Relaxed structures: Pm-3m TiIr3(100) on P-62m CaP(10-10)

6 cells of TiIr3(100) on 2 of CaP(10-10), with [010] along [1-210]; the film is strained by −0.7% and −1.0% in the plane and +0.8% along its normal. The learned potential PET-MAD placed the film on the substrate, for up to three pairs of terminations. DFT then relaxed up to 6 Å on each side of the interface, with the rest of the substrate held and the rest of the film rigid, and the same atoms of each slab alone.

The interface (48 Ca, 54 Ir, 48 P and 18 Ti atoms), relaxed in r2SCAN+rVV10:
168
Lattice="0 7.626 0 -11.4084 0 0 0 0 50.4" pbc="T T F"
Ca -8.556 5.466 7.27
Ca -2.852 5.466 7.27
P -10.304 7.566 7.304
P -6.817 7.575 7.303
P -4.599 7.566 7.304
P -1.113 7.575 7.303
Ca -5.704 2.434 7.546
Ca 0.001 2.434 7.546
Ca -8.556 1.046 9.438
Ca -2.852 1.046 9.438
P -9.682 3.79 9.39
P -7.43 3.786 9.387
P -3.978 3.79 9.39
P -1.726 3.786 9.387
Ca -5.707 6.144 9.506
Ca -0.003 6.144 9.506
Ca -5.704 2.622 11.5
Ca 0 2.622 11.5
P -10.261 0 11.65
P -6.852 0 11.65
P -4.557 0 11.65
P -1.147 0 11.65
Ca -8.556 5.176 11.81
Ca -2.852 5.176 11.81
Ca -8.556 1.363 13.692
Ca -2.852 1.363 13.692
P -10.261 3.813 13.852
P -6.852 3.813 13.852
P -4.557 3.813 13.852
P -1.147 3.813 13.852
Ca -5.704 6.451 14.018
Ca 0 6.451 14.018
P -9.674 0 16.053
P -7.439 0 16.053
P -3.97 0 16.053
P -1.734 0 16.053
Ca -5.704 2.349 16.053
Ca 0 2.349 16.053
Ca -8.556 4.9 16.053
Ca -2.852 4.9 16.053
Ca -5.704 6.451 18.088
Ca 0 6.451 18.088
P -10.261 3.813 18.254
P -6.852 3.813 18.254
P -4.557 3.813 18.254
P -1.147 3.813 18.254
Ca -8.556 1.363 18.414
Ca -2.852 1.363 18.414
Ca -8.556 5.176 20.296
Ca -2.852 5.176 20.296
P -10.261 0 20.456
P -6.852 0 20.456
P -4.557 0 20.456
P -1.147 0 20.456
Ca -5.704 2.638 20.623
Ca 0 2.638 20.623
Ca -8.556 1.087 22.657
Ca -2.852 1.087 22.657
P -9.674 3.813 22.657
P -7.439 3.813 22.657
P -3.97 3.813 22.657
P -1.734 3.813 22.657
Ca -5.704 6.162 22.657
Ca 0 6.162 22.657
Ca -5.704 2.638 24.692
Ca 0 2.638 24.692
P -10.261 0 24.859
P -6.852 0 24.859
P -4.557 0 24.859
P -1.147 0 24.859
Ca -8.556 5.176 25.018
Ca -2.852 5.176 25.018
Ca -2.934 1.348 26.841
Ca -8.47 1.379 26.849
P -10.236 3.814 27.028
P -1.156 3.808 27.018
Ca -11.386 6.396 27.136
P -6.847 3.772 27.201
P -4.556 3.761 27.2
Ca -5.728 6.401 27.197
Ca -0.027 2.16 28.917
P -1.785 7.475 28.988
P -9.621 7.625 29.028
P -4.027 7.528 29.13
P -7.388 0.004 29.217
Ca -2.745 4.837 29.329
Ca -8.605 4.971 29.35
Ca -5.709 2.378 29.642
Ca -5.637 6.128 31.22
Ca -11.386 7.05 31.204
Ca -2.744 1.132 31.264
Ca -8.855 1.493 31.299
P -0.481 2.782 31.603
P -10.47 4.407 31.571
P -7.305 3.738 32.027
P -3.691 3.784 32.007
Ir -1.728 3.602 33.395
Ir -9.269 3.652 33.427
Ir -11.18 1.65 33.476
Ir -5.494 3.675 33.483
Ir -7.426 5.632 33.527
Ir -3.554 5.643 33.477
Ir -7.327 1.724 33.609
Ir -11.196 5.553 33.555
Ir -1.711 7.391 33.618
Ir -9.282 7.455 33.604
Ir -5.491 7.499 33.635
Ir -3.691 1.734 33.677
Ti -9.272 1.744 35.431
Ti -1.7 1.753 35.402
Ir -11.205 3.612 35.379
Ir -7.41 3.679 35.425
Ir -3.578 3.704 35.426
Ti -5.497 5.558 35.399
Ir -11.199 7.454 35.434
Ti -5.514 1.786 35.527
Ti -9.308 5.534 35.468
Ti -1.697 5.537 35.497
Ir -7.392 7.465 35.461
Ir -3.603 7.469 35.47
Ir -11.202 1.755 37.382
Ir -7.4 1.762 37.398
Ir -3.597 1.762 37.392
Ir -9.306 3.654 37.392
Ir -5.493 3.669 37.397
Ir -1.683 3.654 37.394
Ir -11.2 5.547 37.387
Ir -7.402 5.558 37.397
Ir -3.589 5.555 37.404
Ir -9.298 7.469 37.397
Ir -5.494 7.471 37.406
Ir -1.693 7.464 37.397
Ti -9.3 1.752 39.279
Ti -5.497 1.752 39.279
Ti -1.694 1.752 39.279
Ir -11.2 3.656 39.338
Ir -7.397 3.656 39.338
Ir -3.594 3.656 39.338
Ti -9.3 5.565 39.279
Ti -5.497 5.565 39.279
Ti -1.694 5.565 39.279
Ir -11.2 7.47 39.338
Ir -7.397 7.47 39.338
Ir -3.594 7.47 39.338
Ir -11.197 1.751 41.269
Ir -7.394 1.751 41.269
Ir -3.592 1.751 41.269
Ir -9.294 3.655 41.272
Ir -5.491 3.655 41.272
Ir -1.689 3.655 41.272
Ir -11.197 5.564 41.269
Ir -7.394 5.564 41.269
Ir -3.592 5.564 41.269
Ir -9.294 7.468 41.272
Ir -5.491 7.468 41.272
Ir -1.689 7.468 41.272
Ti -9.295 1.752 43.08
Ti -5.492 1.752 43.08
Ti -1.69 1.752 43.08
Ti -9.295 5.565 43.08
Ti -5.492 5.565 43.08
Ti -1.69 5.565 43.08
Ir -11.194 3.654 43.186
Ir -7.391 3.654 43.186
Ir -3.588 3.654 43.186
Ir -11.194 7.467 43.186
Ir -7.391 7.467 43.186
Ir -3.588 7.467 43.186

The strained slab of Pm-3m TiIr3(100) alone (54 Ir and 18 Ti atoms), relaxed in r2SCAN+rVV10:
72
Lattice="0 7.626 0 -11.4084 0 0 0 0 23.04" pbc="T T F"
Ir -11.194 1.748 6.726
Ir -7.391 1.748 6.726
Ir -3.588 1.748 6.726
Ir -9.29 3.652 6.719
Ir -5.487 3.652 6.719
Ir -1.684 3.652 6.719
Ir -11.194 5.561 6.726
Ir -7.391 5.561 6.726
Ir -3.588 5.561 6.726
Ir -9.29 7.465 6.719
Ir -5.487 7.465 6.719
Ir -1.684 7.465 6.719
Ti -9.291 1.747 8.559
Ti -5.489 1.747 8.559
Ti -1.686 1.747 8.559
Ir -11.192 3.654 8.574
Ir -7.389 3.654 8.574
Ir -3.586 3.654 8.574
Ti -9.291 5.56 8.559
Ti -5.489 5.56 8.559
Ti -1.686 5.56 8.559
Ir -11.192 7.467 8.574
Ir -7.389 7.467 8.574
Ir -3.586 7.467 8.574
Ir -11.193 1.747 10.522
Ir -7.39 1.747 10.522
Ir -3.587 1.747 10.522
Ir -9.291 3.654 10.518
Ir -5.488 3.654 10.518
Ir -1.686 3.654 10.518
Ir -11.193 5.56 10.522
Ir -7.39 5.56 10.522
Ir -3.587 5.56 10.522
Ir -9.291 7.466 10.518
Ir -5.488 7.466 10.518
Ir -1.686 7.466 10.518
Ti -9.293 1.748 12.401
Ti -5.49 1.748 12.401
Ti -1.688 1.748 12.401
Ti -9.293 5.561 12.401
Ti -5.49 5.561 12.401
Ti -1.688 5.561 12.401
Ir -11.193 3.653 12.459
Ir -7.39 3.653 12.459
Ir -3.587 3.653 12.459
Ir -11.193 7.466 12.459
Ir -7.39 7.466 12.459
Ir -3.587 7.466 12.459
Ir -11.19 1.747 14.391
Ir -7.387 1.747 14.391
Ir -3.585 1.747 14.391
Ir -9.287 3.651 14.394
Ir -5.484 3.651 14.394
Ir -1.682 3.651 14.394
Ir -11.19 5.56 14.391
Ir -7.387 5.56 14.391
Ir -3.585 5.56 14.391
Ir -9.287 7.465 14.394
Ir -5.484 7.465 14.394
Ir -1.682 7.465 14.394
Ti -9.288 1.748 16.202
Ti -5.485 1.748 16.202
Ti -1.683 1.748 16.202
Ti -9.288 5.561 16.202
Ti -5.485 5.561 16.202
Ti -1.683 5.561 16.202
Ir -11.187 3.651 16.308
Ir -7.384 3.651 16.308
Ir -3.581 3.651 16.308
Ir -11.187 7.463 16.308
Ir -7.384 7.463 16.308
Ir -3.581 7.463 16.308

The interface (48 Ca, 54 Ir, 48 P and 18 Ti atoms), relaxed in r2SCAN+rVV10:
168
Lattice="0 7.626 0 -11.4084 0 0 0 0 50.4" pbc="T T F"
Ca -8.556 5.466 7.212
Ca -2.852 5.466 7.212
P -10.304 7.566 7.246
P -6.817 7.575 7.245
P -4.599 7.566 7.246
P -1.113 7.575 7.245
Ca -5.704 2.434 7.488
Ca 0.001 2.434 7.488
P -9.682 3.79 9.332
P -7.43 3.786 9.329
P -3.978 3.79 9.332
P -1.726 3.786 9.329
Ca -8.556 1.046 9.38
Ca -2.852 1.046 9.38
Ca -5.707 6.144 9.449
Ca -0.003 6.144 9.449
Ca -5.704 2.622 11.442
Ca 0 2.622 11.442
P -10.261 0 11.592
P -6.852 0 11.592
P -4.557 0 11.592
P -1.147 0 11.592
Ca -8.556 5.176 11.752
Ca -2.852 5.176 11.752
Ca -8.556 1.363 13.634
Ca -2.852 1.363 13.634
P -10.261 3.813 13.794
P -6.852 3.813 13.794
P -4.557 3.813 13.794
P -1.147 3.813 13.794
Ca -5.704 6.451 13.961
Ca 0 6.451 13.961
P -9.674 0 15.995
P -7.439 0 15.995
P -3.97 0 15.995
P -1.734 0 15.995
Ca -5.704 2.349 15.995
Ca 0 2.349 15.995
Ca -8.556 4.9 15.995
Ca -2.852 4.9 15.995
Ca -5.704 6.451 18.03
Ca 0 6.451 18.03
P -10.261 3.813 18.197
P -6.852 3.813 18.197
P -4.557 3.813 18.197
P -1.147 3.813 18.197
Ca -8.556 1.363 18.356
Ca -2.852 1.363 18.356
Ca -8.556 5.176 20.239
Ca -2.852 5.176 20.239
P -10.261 0 20.398
P -6.852 0 20.398
P -4.557 0 20.398
P -1.147 0 20.398
Ca -5.704 2.638 20.565
Ca 0 2.638 20.565
Ca -8.556 1.087 22.6
Ca -2.852 1.087 22.6
P -9.674 3.813 22.6
P -7.439 3.813 22.6
P -3.97 3.813 22.6
P -1.734 3.813 22.6
Ca -5.704 6.162 22.6
Ca 0 6.162 22.6
Ca -5.704 2.638 24.634
Ca 0 2.638 24.634
P -10.261 0 24.801
P -6.852 0 24.801
P -4.557 0 24.801
P -1.147 0 24.801
Ca -8.556 5.176 24.96
Ca -2.852 5.176 24.96
Ca -8.586 1.365 26.8
Ca -2.821 1.365 26.8
P -6.858 3.789 26.991
P -4.549 3.789 26.99
P -10.265 3.762 27.13
P -1.142 3.762 27.13
Ca -5.704 6.397 27.083
Ca 0.001 6.409 27.126
P -7.436 7.556 29.017
P -3.97 7.556 29.017
Ca -5.703 2.282 29.117
P -9.688 7.594 29.073
P -1.718 7.594 29.073
Ca -8.507 4.898 29.242
Ca -2.899 4.898 29.242
Ca 0.001 2.386 29.538
Ca -11.407 6.367 31.104
Ca -5.703 6.516 31.122
Ca -8.44 1.309 31.23
Ca -2.966 1.309 31.229
P -6.794 3.704 31.374
P -4.611 3.705 31.374
P -9.688 4.011 31.97
P -1.716 4.01 31.97
Ir -7.687 4.095 33.462
Ir -3.717 4.095 33.462
Ir -11.406 0.236 33.609
Ti -5.702 2.141 33.573
Ir -11.406 4.132 33.593
Ir -7.553 0.219 33.657
Ir -3.85 0.219 33.657
Ti -9.486 6.046 33.736
Ti -1.917 6.046 33.737
Ti -9.593 2.153 33.814
Ti -1.81 2.153 33.814
Ti -5.702 5.963 33.927
Ir -7.597 2.187 35.49
Ir -3.806 2.187 35.49
Ir -5.702 4.019 35.464
Ir -9.5 4.085 35.547
Ir -1.903 4.085 35.547
Ir -9.499 0.255 35.553
Ir -5.702 0.283 35.571
Ir -1.904 0.255 35.553
Ir -11.406 2.185 35.56
Ir -11.406 5.981 35.556
Ir -7.619 5.957 35.573
Ir -3.785 5.957 35.573
Ir -11.406 0.268 37.498
Ir -7.605 0.269 37.487
Ir -3.799 0.269 37.487
Ti -9.487 2.179 37.524
Ti -5.702 2.173 37.537
Ti -1.916 2.179 37.525
Ir -11.406 4.082 37.511
Ir -7.587 4.066 37.494
Ir -3.816 4.066 37.494
Ti -9.513 5.976 37.541
Ti -5.702 5.975 37.518
Ti -1.89 5.976 37.541
Ir -9.504 0.263 39.429
Ir -5.702 0.263 39.429
Ir -1.899 0.263 39.429
Ir -11.406 2.17 39.427
Ir -7.603 2.17 39.427
Ir -3.8 2.17 39.427
Ir -9.504 4.076 39.429
Ir -5.702 4.076 39.429
Ir -1.899 4.076 39.429
Ir -11.406 5.983 39.427
Ir -7.603 5.983 39.427
Ir -3.8 5.983 39.427
Ir -11.407 0.262 41.384
Ir -7.604 0.262 41.384
Ir -3.801 0.262 41.384
Ti -9.504 2.171 41.354
Ti -5.701 2.171 41.354
Ti -1.898 2.171 41.354
Ir -11.407 4.075 41.384
Ir -7.604 4.075 41.384
Ir -3.801 4.075 41.384
Ti -9.504 5.984 41.354
Ti -5.701 5.984 41.354
Ti -1.898 5.984 41.354
Ir -9.504 0.265 43.209
Ir -5.701 0.265 43.209
Ir -1.898 0.265 43.209
Ir -11.402 2.168 43.207
Ir -7.599 2.168 43.207
Ir -3.796 2.168 43.207
Ir -9.504 4.078 43.209
Ir -5.701 4.078 43.209
Ir -1.898 4.078 43.209
Ir -11.402 5.981 43.207
Ir -7.599 5.981 43.207
Ir -3.796 5.981 43.207

The strained slab of Pm-3m TiIr3(100) alone (54 Ir and 18 Ti atoms), relaxed in r2SCAN+rVV10:
72
Lattice="0 7.626 0 -11.4084 0 0 0 0 23.04" pbc="T T F"
Ir -11.405 0.227 6.755
Ir -7.602 0.227 6.755
Ir -3.799 0.227 6.755
Ir -11.405 4.04 6.755
Ir -7.602 4.04 6.755
Ir -3.799 4.04 6.755
Ti -9.504 2.135 6.857
Ti -5.701 2.135 6.857
Ti -1.898 2.135 6.857
Ti -9.504 5.948 6.857
Ti -5.701 5.948 6.857
Ti -1.898 5.948 6.857
Ir -11.405 2.134 8.648
Ir -7.602 2.134 8.648
Ir -3.8 2.134 8.648
Ir -11.405 5.947 8.648
Ir -7.602 5.947 8.648
Ir -3.8 5.947 8.648
Ir -9.504 0.228 8.653
Ir -5.701 0.228 8.653
Ir -1.898 0.228 8.653
Ir -9.504 4.041 8.653
Ir -5.701 4.041 8.653
Ir -1.898 4.041 8.653
Ir -11.405 0.228 10.597
Ir -7.602 0.228 10.597
Ir -3.799 0.228 10.597
Ti -9.504 2.135 10.629
Ti -5.701 2.135 10.629
Ti -1.898 2.135 10.629
Ir -11.405 4.041 10.597
Ir -7.602 4.041 10.597
Ir -3.799 4.041 10.597
Ti -9.504 5.948 10.629
Ti -5.701 5.948 10.629
Ti -1.898 5.948 10.629
Ir -9.504 0.228 12.527
Ir -5.701 0.228 12.527
Ir -1.898 0.228 12.527
Ir -11.406 2.135 12.525
Ir -7.603 2.135 12.525
Ir -3.8 2.135 12.525
Ir -9.504 4.041 12.527
Ir -5.701 4.041 12.527
Ir -1.898 4.041 12.527
Ir -11.406 5.948 12.525
Ir -7.603 5.948 12.525
Ir -3.8 5.948 12.525
Ir -11.406 0.227 14.483
Ir -7.604 0.227 14.483
Ir -3.801 0.227 14.483
Ti -9.504 2.136 14.453
Ti -5.701 2.136 14.453
Ti -1.898 2.136 14.453
Ir -11.406 4.04 14.483
Ir -7.604 4.04 14.483
Ir -3.801 4.04 14.483
Ti -9.504 5.949 14.453
Ti -5.701 5.949 14.453
Ti -1.898 5.949 14.453
Ir -9.503 0.23 16.308
Ir -5.701 0.23 16.308
Ir -1.898 0.23 16.308
Ir -11.402 2.133 16.306
Ir -7.599 2.133 16.306
Ir -3.796 2.133 16.306
Ir -9.503 4.043 16.308
Ir -5.701 4.043 16.308
Ir -1.898 4.043 16.308
Ir -11.402 5.947 16.306
Ir -7.599 5.947 16.306
Ir -3.796 5.947 16.306
